Relaxed structures: amorphous Hf42Sc28Al22Zr8 oxynitride with 22% N

A learned potential made each cell by melting and quenching, and DFT then relaxed it at 0 K.

A cell of the glass, with its volume free (Al8Hf16N13O47Sc11Zr3), relaxed in r2SCAN+rVV10:
98
Lattice="10.4804 0 0 0 10.4804 0 0 0 10.4804" pbc="T T T"
Sc 6.903 1.594 0.242
O 0.111 9.345 0.222
Sc 3.99 10.324 0.22
N 1.426 3.726 0.268
O 8.121 10.352 0.31
Sc 6.768 8.807 0.402
Hf 5.392 4.864 0.553
N 0.717 6.449 0.787
O 7.869 3.161 1.014
O 10.361 1.57 1.102
O 4.017 6.191 1.147
Hf 9.128 6.729 1.137
Hf 9.918 3.481 1.315
O 2.958 1.112 1.398
O 2.632 8.623 1.479
O 5.202 9.409 1.497
Hf 2.135 5.128 1.712
O 7.152 7.38 1.825
Sc 9.729 10.231 1.755
N 5.901 1.635 2.173
O 3.699 3.722 2.273
Al 4.094 1.992 2.407
O 6.076 4.876 2.503
O 8.87 5.272 2.498
Zr 4.291 7.907 2.607
O 9.687 8.016 2.578
O 0.666 4.258 2.783
Sc 7.112 3.2 3.008
Sc 1.392 7.97 3.217
O 8.234 10.383 3.166
O 9.158 2.802 3.28
N 2.625 6.203 3.467
N 0.464 10.018 3.541
Hf 6.364 0.256 3.642
Sc 7.148 6.466 3.579
O 5.763 8.826 3.841
Al 9.758 4.387 3.933
Hf 4.291 4.844 3.936
O 3.983 1.389 4.141
N 3.188 8.881 4.115
O 5.186 6.614 4.297
Al 9.639 8.653 4.319
Hf 2.142 0.181 4.557
Hf 9.418 1.169 4.58
O 7.281 1.712 4.728
O 0.86 1.861 4.722
O 5.667 3.566 4.802
O 8.066 4.8 4.807
O 8.16 7.646 4.981
N 0.363 7.433 5.148
Sc 1.877 5.753 5.428
N 3.123 4.083 5.47
N 0.139 4.621 5.541
Al 4.149 2.529 5.606
Zr 4.714 8.42 5.6
O 9.26 9.888 5.592
O 6.405 9.813 5.949
Hf 7.308 3.402 6.218
Hf 9.288 6.127 6.242
O 1.562 9.705 6.193
N 9.192 2.347 6.366
Zr 0.941 2.902 6.443
Al 7.955 9.067 6.355
O 2.725 1.574 6.488
O 2.886 7.339 6.697
Al 1.137 8.004 6.764
O 5.593 7.206 7.05
N 5.378 2.377 7.141
O 4.215 9.88 7.109
N 7.913 4.968 7.531
O 8.524 7.859 7.491
O 0.345 6.305 7.6
Hf 5.849 0.422 7.653
Hf 2.157 0.07 7.904
O 8.022 10.439 7.861
Al 9.127 1.469 7.966
O 2.003 3.859 8.072
N 0.427 1.186 8.446
O 0.787 8.777 8.355
Hf 4 3.23 8.517
Sc 7.096 6.746 8.478
Hf 4.08 7.16 8.46
O 7.927 2.43 8.919
O 4.555 5.179 8.908
Sc 9.364 9.276 9.071
O 3.204 1.381 9.201
Al 8.049 4.179 9.232
Hf 0.93 5.148 9.25
O 2.38 6.51 9.306
O 3.141 9.098 9.31
O 5.731 0.183 9.629
O 5.649 7.76 9.577
O 9.529 4.713 10.048
O 8.399 7.733 9.979
O 7.049 5.373 10.101
O 5.152 3.034 10.201
Hf 1.6 8.108 10.346
Sc 1.517 1.769 10.43

A cell of the glass, with its volume free (Al9Hf17N14O49Sc11Zr3), relaxed in r2SCAN+rVV10:
103
Lattice="10.7042 0 0 0 10.7042 0 0 0 10.7042" pbc="T T T"
Al 4.19 1.124 0.034
O 10.486 7.642 0.123
Hf 5.524 4.068 0.298
O 3.755 5.304 0.344
Zr 1.841 8.002 0.294
O 2.795 10.622 0.401
O 8.721 9.499 0.453
Hf 6.7 9.973 0.545
O 1.393 2.834 0.753
Sc 10.164 5.703 0.805
Sc 5.072 7.268 0.839
N 4.16 2.747 1.154
O 6.3 5.708 1.261
O 5.32 0.569 1.478
Sc 8.712 2.729 1.494
Al 9.761 8.605 1.584
O 0.713 9.347 1.605
Zr 1.32 0.671 1.709
O 6.747 3.097 1.704
Hf 2.656 4.171 1.688
O 1.413 5.993 1.743
O 3.301 8.103 1.753
N 5.99 8.782 2.039
O 10.088 1.296 2.172
O 9.554 4.406 2.23
O 9.182 7 2.181
Al 5.358 2.057 2.619
Hf 4.211 9.828 2.784
O 3.954 5.336 2.947
O 9.053 9.47 3.07
N 2.496 0.312 3.19
Sc 6.116 5.119 3.207
Sc 2.475 7.013 3.315
O 2.16 3.441 3.521
Sc 7.278 8.414 3.706
Hf 9.474 5.821 3.836
O 5.118 0.612 3.923
O 7.951 1.707 3.93
Hf 9.464 0.503 3.993
N 5.471 3.282 4.06
O 3.823 8.505 4.242
O 0.543 7.119 4.327
O 5.997 6.872 4.371
N 7.805 4.764 4.473
Al 0.992 3.251 4.817
Sc 3.74 4.241 4.759
Al 1.913 0.497 4.888
O 0.003 4.674 4.942
N 0.349 1.572 5.104
O 2.924 6.178 5.055
Hf 7.151 2.981 5.216
N 8.686 7.485 5.206
O 6.565 9.528 5.169
Al 10.426 8.469 5.344
O 1.319 9.583 5.324
N 9.445 10.143 5.806
Zr 5.091 0.294 5.937
O 3.174 1.217 5.94
Sc 7.227 6.144 5.918
Hf 4.534 7.432 5.859
O 2.109 3.856 6.113
Hf 1.174 5.964 6.132
O 5.09 5.203 6.167
N 5.851 2.176 6.841
Hf 7.917 9.076 6.761
N 0.448 7.729 6.917
N 4.033 9.336 6.869
Hf 10.176 0.992 7.032
Hf 1.992 9.032 7.182
N 8.619 2.356 7.28
N 6.222 7.582 7.295
O 2.949 6.936 7.353
O 6.507 10.37 7.545
Sc 2.51 2.407 7.553
N 7.512 4.947 7.613
O 1.323 0.286 7.717
O 10.649 5.281 7.658
Hf 5.585 4.045 7.764
O 0.535 2.696 8.326
O 8.682 7.951 8.286
O 3.586 4.014 8.354
Hf 9.262 4.087 8.354
O 8.951 10.657 8.431
Hf 7.156 1.369 8.458
Sc 5.152 9.026 8.577
Sc 10.439 7.082 8.756
Hf 7.252 6.66 8.941
Hf 3.341 5.916 9.086
O 3.097 1.444 9.259
O 5.5 5.555 9.332
O 1.581 9.086 9.252
Al 1.88 0.135 9.469
O 6.248 2.952 9.471
O 8.974 5.748 9.747
O 1.496 6.241 9.748
O 5.419 0.074 9.78
O 3.824 7.789 9.887
Al 9.317 0.064 10.138
Al 0.42 2.535 10.068
O 6.411 8.222 10.13
O 0.282 0.723 10.23
O 9.599 3.344 10.346
O 7.945 1.112 10.564

A cell of the glass, with its volume free (Al9Hf17N14O49Sc11Zr3), relaxed in r2SCAN+rVV10:
103
Lattice="10.7339 0 0 0 10.7339 0 0 0 10.7339" pbc="T T T"
Hf 7.712 0.677 0.041
Al 4.334 8.481 0.132
O 8.015 5.886 0.226
O 8.812 9.547 0.204
Sc 2.644 0.679 0.302
Hf 1.623 6.448 0.569
O 2.736 4.694 0.72
Hf 5.321 2.523 1.048
O 5.61 4.528 1.013
Hf 0.058 9.364 1.15
Sc 7.758 7.836 1.209
N 10.489 5.789 1.303
Al 10.575 2.021 1.403
O 9.082 2.94 1.486
O 3.526 7.125 1.521
O 4.526 9.424 1.662
N 6.771 1.207 1.816
O 1.775 10.3 1.892
O 3.892 1.227 1.976
Hf 8.782 4.943 1.969
N 9.992 0.389 2.238
O 1.195 7.857 2.212
Hf 4.012 5.253 2.396
O 9.558 8.233 2.36
O 1.087 2.546 2.501
O 7.546 6.468 2.704
O 7.166 9.103 2.737
O 4.611 3.404 2.939
Zr 3.003 8.745 2.88
Sc 5.69 10.511 2.875
Al 10.596 6.833 3.137
Sc 8.336 1.852 3.175
Hf 0.96 0.735 3.635
Al 3.776 2.051 3.561
N 2.421 5.183 3.679
N 9.948 5.104 3.779
O 4.886 6.367 3.818
Hf 9.092 9.444 3.949
Hf 0.904 3.951 3.981
Sc 6.455 7.529 3.989
N 7.491 3.349 4.27
O 2.614 10.384 4.32
O 5.05 9.157 4.42
O 4.985 1.183 4.498
O 10.149 2.232 4.52
O 2.609 7.814 4.546
O 2.337 2.214 4.641
O 7.975 0.463 4.718
N 10.325 7.749 4.846
N 10.699 10.35 4.953
Sc 3.412 6.133 5.287
O 7.734 8.555 5.28
Hf 8.872 4.196 5.389
Sc 6.575 2.035 5.725
Sc 1.333 8.808 5.704
Hf 4.217 10.417 5.788
O 7.974 6.044 5.993
O 0.588 3.986 6.082
Hf 9.562 0.937 6.174
O 5.121 5.864 6.502
O 3.145 4.255 6.574
Hf 9.337 7.667 6.573
Al 7.154 9.627 6.613
Hf 2.147 2.477 6.689
N 8.457 2.598 6.841
O 2.188 6.858 6.847
N 5.905 0.152 6.885
O 2.927 9.418 6.956
Al 6.646 6.362 7.094
N 8.859 9.916 7.209
O 3.553 1.26 7.258
O 0.484 1.411 7.329
O 5.704 3.019 7.311
Al 4.682 4.449 7.461
O 6.518 8.107 7.491
Zr 1.235 5.37 7.564
O 10.093 6.071 7.586
O 0.401 8.714 7.662
Sc 7.497 3.321 8.514
O 6.876 5.287 8.457
O 1.807 3.356 8.597
Hf 5.107 0.861 8.738
Hf 2.229 9.052 8.802
O 8.598 7.854 8.976
Hf 9.812 9.572 9.02
Zr 10.614 2.45 9.051
O 4.247 4.794 9.127
Al 6.904 8.499 9.191
O 9.377 3.938 9.321
O 9.329 0.94 9.513
O 6.654 10.238 9.487
O 1.065 5.589 9.557
N 3.801 10.192 9.749
Sc 9.713 6.096 9.777
N 6.467 2.101 9.922
Al 2.978 3.85 9.924
O 2.946 7.643 9.958
O 0.957 10.237 9.965
Sc 5.998 5.692 10.228
O 3.786 2.27 10.263
O 0.14 7.925 10.367
N 5.997 7.725 10.551
O 0.879 2.032 10.731

A cell of the glass, with its volume free (Al8Hf16N13O47Sc11Zr3), relaxed in r2SCAN+rVV10:
98
Lattice="10.5893 0 0 0 10.5893 0 0 0 10.5893" pbc="T T T"
O 7.962 10.58 0.033
N 0.562 0.795 0.069
Hf 0.447 2.851 0.136
Hf 5.304 4.658 0.274
N 10.439 6.714 0.772
Sc 3.893 7.85 0.888
Hf 6.876 8.975 1.094
Hf 9.535 0.371 1.337
Sc 5.05 1.585 1.33
Al 7.572 3.021 1.367
N 7.259 4.825 1.384
O 0.183 9.159 1.425
Hf 1.267 5.399 1.521
O 7.971 7.242 1.479
N 9.299 2.436 1.59
O 4.235 3.488 1.597
Hf 1.917 10.455 1.599
O 2.907 6.34 1.95
N 1.26 3.38 2.056
O 5.775 10.377 2.145
N 5.439 7.618 2.397
N 3.393 0.993 2.531
Hf 9.582 7.849 2.457
N 8.386 9.623 2.538
O 6.725 2.098 2.644
O 2.83 8.902 2.582
O 0.467 0.601 2.92
Al 10.169 3.482 2.864
Hf 6.919 6.07 2.989
O 10.26 5.305 3.07
Hf 3.064 2.945 3.298
O 5.227 4.958 3.523
Zr 4.314 9.821 3.588
Hf 7.347 0.432 3.741
Hf 3.994 6.564 3.707
O 8.411 7.202 4.002
O 7.679 4.602 4.313
O 2.694 5.073 4.375
Al 0.347 1.422 4.456
O 9.888 2.933 4.528
O 4.495 2.515 4.72
O 9.122 0.496 4.921
O 1.825 2.449 4.875
N 6.119 9.852 4.862
Hf 6.024 3.701 5.022
Sc 9.46 5.213 5.073
O 5.647 6.814 5.125
O 3.441 8.038 5.05
O 3.441 0.108 5.277
O 6.951 1.866 5.361
Sc 7.24 8.003 5.589
O 0.778 0.583 5.947
Al 2.148 5.323 6.023
O 0.333 8.735 6.009
Sc 5.294 0.758 6.124
O 0.467 5.873 6.201
Sc 8.701 2.164 6.332
O 8.461 6.493 6.303
Zr 2.235 9.467 6.295
Al 9.809 10.158 6.299
Al 4.564 7.432 6.517
Hf 2.12 2.019 6.938
O 3.448 6.134 6.93
O 8.484 8.994 6.863
O 6.255 3.85 7.008
O 9.133 4.003 6.968
O 2 4.07 7.268
Sc 10.056 7.413 7.31
O 4.03 1.747 7.411
O 3.953 8.899 7.425
O 6.076 7.312 7.53
Sc 7.498 5.356 7.601
N 9.31 0.745 7.757
N 1.97 0.049 8.043
O 6.334 0.458 7.961
Sc 0.075 4.55 8.252
O 0.724 2.425 8.564
O 9.251 6.09 8.638
O 1.228 6.86 8.64
Hf 7.947 10.005 8.639
Al 0.316 0.555 8.804
Sc 5.426 2.338 8.781
Sc 3.042 5.428 8.855
O 10.117 9.182 8.965
Zr 3.705 10.085 9.119
O 4.337 3.897 9.265
Al 5.919 7.311 9.312
O 6.783 5.601 9.487
O 7.538 8.112 9.755
O 4.362 1.106 10.091
O 9.562 4.086 10.071
N 4.396 6.403 10.087
Hf 0.754 8.157 10.104
O 1.584 4.615 10.216
O 5.266 8.899 10.219
N 2.518 9.155 10.518
O 6.427 2.74 10.573
Hf 8.586 5.858 10.559

A cell of the glass, with its volume free (Al9Hf16N14O49Sc11Zr4), relaxed in r2SCAN+rVV10:
103
Lattice="10.8061 0 0 0 10.8061 0 0 0 10.8061" pbc="T T T"
O 5.713 4.205 0.188
Al 5.069 0.499 0.285
O 2.482 3.85 0.27
Sc 6.873 8.991 0.278
O 10.488 4.032 0.423
Sc 10.191 10.514 0.388
N 4.688 9.361 0.568
Sc 4.241 7.223 0.828
N 6.571 7.051 0.867
Sc 1.316 8.277 1.134
O 3.621 0.963 1.505
Al 1.806 1.083 1.473
Al 6.335 3.214 1.506
Hf 9.493 2.555 1.58
Al 9.637 7.115 1.572
N 6.344 1.186 1.691
Sc 1.234 4.48 1.791
O 10.183 8.793 1.808
O 7.942 3.912 1.918
O 0.46 6.446 2.03
O 9.616 0.559 2.13
O 7.526 9.186 2.247
N 1.545 10.212 2.156
O 2.904 7.904 2.253
O 0.86 2.408 2.363
Hf 3.639 9.696 2.542
O 4.802 6.396 2.569
Al 4.79 1.595 2.765
N 5.07 3.323 2.83
Hf 7.782 0.185 2.992
O 8.622 6.667 2.959
Hf 6.513 7.374 3.017
Al 0.136 9.851 3.348
O 10.456 4.392 3.376
O 2.28 5.022 3.377
O 5.304 8.927 3.51
Hf 4.271 4.882 3.69
N 8.838 2.403 3.811
O 4.14 0.48 3.922
Hf 8.39 4.582 3.875
O 6.529 5.556 4.207
Hf 0.676 6.17 4.153
O 9.286 10.023 4.31
Zr 0.185 2.487 4.479
N 0.467 8.239 4.534
O 0.668 0.418 4.569
Sc 9.1 8.041 4.693
O 6.843 0.47 4.771
O 3.219 9.268 5.017
O 2.299 2.469 5.144
O 7.145 7.92 5.136
O 9.633 6.012 5.262
Sc 5.289 9.949 5.295
Sc 2.689 0.492 5.436
Hf 7.842 1.96 5.734
O 7.511 3.915 5.734
N 4.352 4.692 5.706
Al 6.113 5.042 5.948
O 1.725 6.127 5.878
O 0.424 3.944 6.043
Hf 2.035 8.187 6.212
N 9.78 1.679 6.285
Zr 10.296 10.452 6.267
O 4.337 0.598 6.515
Hf 2.865 3.744 6.628
O 9.087 8.842 6.761
O 1.432 10.087 6.889
O 5.975 9.384 7.149
Hf 10.491 5.779 7.156
Hf 7.288 7.792 7.189
Al 10.703 2.829 7.341
O 6.427 6.016 7.339
O 7.144 1.495 7.606
N 3.503 7.937 7.713
O 4.395 3.166 7.909
N 1.433 2.054 8.024
N 0.749 7.306 7.99
O 8.928 6.698 8.094
Sc 5.138 1.311 8.175
O 10.124 10.685 8.371
O 2.395 4.59 8.547
N 10.399 4.203 8.568
Hf 2.512 6.605 8.846
Zr 4.739 9.107 8.769
Hf 1.472 0.146 8.918
Sc 9.998 8.321 8.988
O 3.472 10.677 8.994
Sc 8.16 0.568 9.159
O 6.548 7.984 9.176
O 4.464 5.97 9.745
O 6.209 10.774 9.683
Hf 1.06 3.148 9.751
Hf 4.135 3.837 9.841
O 7.932 4.588 9.896
Zr 6.577 5.959 9.946
Al 9.548 5.055 9.989
O 4.638 1.948 10.137
O 0.713 9.303 10.141
O 8.669 9.583 10.181
O 9.695 6.737 10.647
N 0.961 1.255 10.652
O 8.933 1.578 10.682
O 2.369 7.088 10.705

A cell of the glass, with its volume free (Al9Hf17N14O49Sc11Zr3), relaxed in r2SCAN+rVV10:
103
Lattice="10.7193 0 0 0 10.7193 0 0 0 10.7193" pbc="T T T"
Sc 3.034 7.025 0.221
Zr 2.938 2.204 0.473
Sc 7.81 4.121 0.658
O 3.937 0.141 0.925
O 10.207 8.579 0.906
Hf 0.471 4.796 1.006
O 7.322 8.015 0.967
O 8.741 10.666 1.099
O 2.048 8.498 1.442
Zr 10.42 1.215 1.557
O 9.958 3.166 1.718
O 6.515 5.307 1.707
Al 8.558 8.972 1.719
O 1.737 1.118 1.887
O 4.066 2.963 1.899
Hf 5.614 7.143 1.852
O 7.134 2.731 1.99
O 3.796 6.148 1.952
Al 0.483 8.034 2.263
O 0.902 6.34 2.356
Hf 3.054 9.919 2.436
N 1.679 3.956 2.678
Sc 5.692 3.872 2.873
N 4.625 8.759 3.001
Al 2.536 5.555 3.103
O 9.349 8.042 3.143
Sc 7.362 1.195 3.165
O 7.514 9.848 3.158
O 9.493 0.929 3.382
O 0.922 9.179 3.614
Hf 2.946 2.486 3.664
Sc 10.708 3.618 3.842
O 5.314 1.989 3.864
N 6.452 7.17 3.968
Al 6.186 9.078 3.98
O 3.18 0.358 4.132
O 3.898 4.619 4.204
Sc 9.558 9.841 4.278
O 1.106 2.058 4.468
O 9.46 5.242 4.476
O 2.514 6.79 4.457
O 6.886 4.024 4.715
Hf 8.324 6.943 4.7
Sc 4.521 7.373 4.837
Al 1.403 8.091 4.916
O 7.413 1.107 5.201
O 1.238 4.506 5.466
O 5.333 9.383 5.522
O 3.437 2.629 5.726
Zr 5.779 2.55 5.727
O 9.714 3.087 5.714
O 10.607 7.645 5.661
O 8.202 8.722 5.675
Al 8.274 4.208 5.796
O 10.161 10.499 6.003
Hf 3.615 10.609 6.021
O 2.476 8.865 6.052
Hf 3.265 4.816 6.194
Sc 1.052 2.594 6.365
Hf 8.909 1.312 6.543
Hf 10.627 5.722 6.514
N 4.425 6.56 6.743
N 8.467 5.797 6.76
O 2.148 0.853 7.129
N 5.119 1.038 7.1
O 7.571 2.932 7.078
O 1.824 6.141 7.339
Hf 9.448 9.004 7.337
N 5.003 3.901 7.401
Sc 6.244 10.011 7.439
O 2.315 3.672 7.746
Hf 2.989 7.786 7.724
N 8.213 10.628 7.816
O 10.579 1.789 7.863
O 4.243 9.422 7.861
Hf 3.634 2.171 8.052
O 10.692 4.52 8.155
O 10.289 7.156 8.181
Hf 5.274 5.722 8.476
O 0.253 9.721 8.502
O 6.68 7.241 8.621
Al 0.976 0.597 8.72
Hf 6.466 2.92 8.833
Hf 8.486 6.157 8.875
Al 1.702 4.941 8.97
O 3.449 5.725 9.306
O 8.677 8.414 9.399
O 2.62 0.888 9.492
Sc 10.152 3.073 9.487
N 6.866 4.729 9.481
N 2.379 8.506 9.53
N 6.254 10.131 9.617
O 4.65 2.483 9.793
Hf 0.347 8.125 9.844
Sc 8.18 0.184 9.861
O 8.114 2.284 9.9
Al 6.718 8.369 10.029
Hf 4.18 9.767 9.954
O 10.651 1.074 10.244
O 1.148 6.24 10.287
N 1.474 3.569 10.365
N 9.429 5.037 10.507
N 4.906 7.905 10.67
